Relaxed surfaces of Pt2Au (P-3m1)

Miller indices refer to the conventional cell with roughly a = 2.8 Å, c = 7.1 Å. A slab's termination, or an adsorbate's site, needn't be the most stable one. Unless it was free, the lattice is the bulk crystal's, which may come from another functional.

A (0001) slab (2 Au and 4 Pt atoms), relaxed in r2SCAN with the first 2 atoms held:
6
Lattice="2.8063 0 0 -1.4032 2.4304 0 0 0 25.8933" pbc="T T F"
Au 0 0 11.764
Pt 0 1.62 14.13
Pt 0 1.62 7.106
Pt 1.403 0.81 9.402
Pt 1.403 0.81 16.426
Au 0 0 18.829

A (01-11) slab (7 Au and 14 Pt atoms), relaxed in r2SCAN:
21
Lattice="2.8063 0 0 -1.4032 7.4285 0 0 0 28.0167" pbc="T T F"
Au 0 0.221 6.861
Pt 1.403 2.778 7.168
Pt 0 5.153 7.208
Au 1.403 0.878 9.298
Pt 0 3.405 9.487
Pt 1.403 5.855 9.464
Au 0 1.592 11.674
Pt 1.403 4.112 11.746
Pt 0 6.551 11.718
Au 1.403 2.385 14.008
Pt 0 4.888 14.017
Pt 1.403 7.311 14
Pt 1.403 0.659 16.271
Au 0 3.178 16.342
Pt 1.403 5.648 16.298
Pt 0 1.366 18.53
Pt 0 6.345 18.553
Au 1.403 3.893 18.718
Pt 1.403 1.993 20.849
Pt 1.403 7.046 20.809
Au 0 4.55 21.155

A (01-12) slab (16 Au and 32 Pt atoms), relaxed in r2SCAN:
48
Lattice="2.8063 0 0 0 17.0765 0 0 0 30.2048" pbc="T T F"
Au 0 16.751 7.011
Pt 1.403 14.598 7.98
Pt 1.403 6.174 8.125
Pt 0 3.916 8.473
Pt 0 12.404 8.479
Au 1.403 1.508 8.661
Au 1.403 10.031 8.721
Pt 0 7.832 9.708
Pt 0 16.213 9.826
Pt 1.403 5.241 10.573
Pt 1.403 13.77 10.574
Au 0 2.669 10.981
Au 0 11.262 11.039
Pt 1.403 0.385 11.778
Pt 1.403 8.95 11.766
Pt 0 6.626 12.439
Pt 0 15.138 12.49
Au 1.403 4.113 13.054
Au 1.403 12.662 13.117
Pt 0 1.721 13.76
Pt 0 10.279 13.785
Pt 1.403 7.949 14.428
Pt 1.403 16.484 14.479
Au 0 5.53 15.076
Au 0 14.077 15.129
Pt 1.403 3.123 15.726
Pt 1.403 11.658 15.777
Pt 0 0.81 16.444
Pt 0 9.328 16.42
Au 1.403 6.944 17.088
Au 1.403 15.493 17.151
Pt 0 4.469 17.715
Pt 0 12.981 17.765
Pt 1.403 2.145 18.427
Pt 1.403 10.657 18.438
Au 0 8.345 19.166
Au 0 16.938 19.224
Pt 1.403 5.837 19.63
Pt 1.403 14.366 19.632
Pt 0 3.394 20.378
Pt 0 11.775 20.497
Au 1.403 1.023 21.544
Au 1.403 9.576 21.484
Pt 0 7.203 21.725
Pt 0 15.691 21.732
Pt 1.403 13.433 22.08
Pt 1.403 5.009 22.225
Au 0 2.856 23.194

A (10-10) slab (6 Au and 12 Pt atoms), relaxed in r2SCAN:
18
Lattice="2.8063 0 0 0 7.0196 0 0 0 27.9921" pbc="T T F"
Pt 0 5.267 7.521
Au 1.403 0.629 7.596
Pt 0 2.782 8.624
Pt 1.403 4.882 9.769
Au 0 0.249 10.188
Pt 1.403 2.467 11.137
Pt 0 4.723 12.074
Au 1.403 0.047 12.729
Pt 0 2.356 13.554
Pt 1.403 4.664 14.438
Au 0 6.973 15.263
Pt 1.403 2.296 15.918
Pt 0 4.552 16.855
Au 1.403 6.771 17.804
Pt 0 2.137 18.223
Pt 1.403 4.238 19.368
Au 0 6.391 20.396
Pt 1.403 1.753 20.471
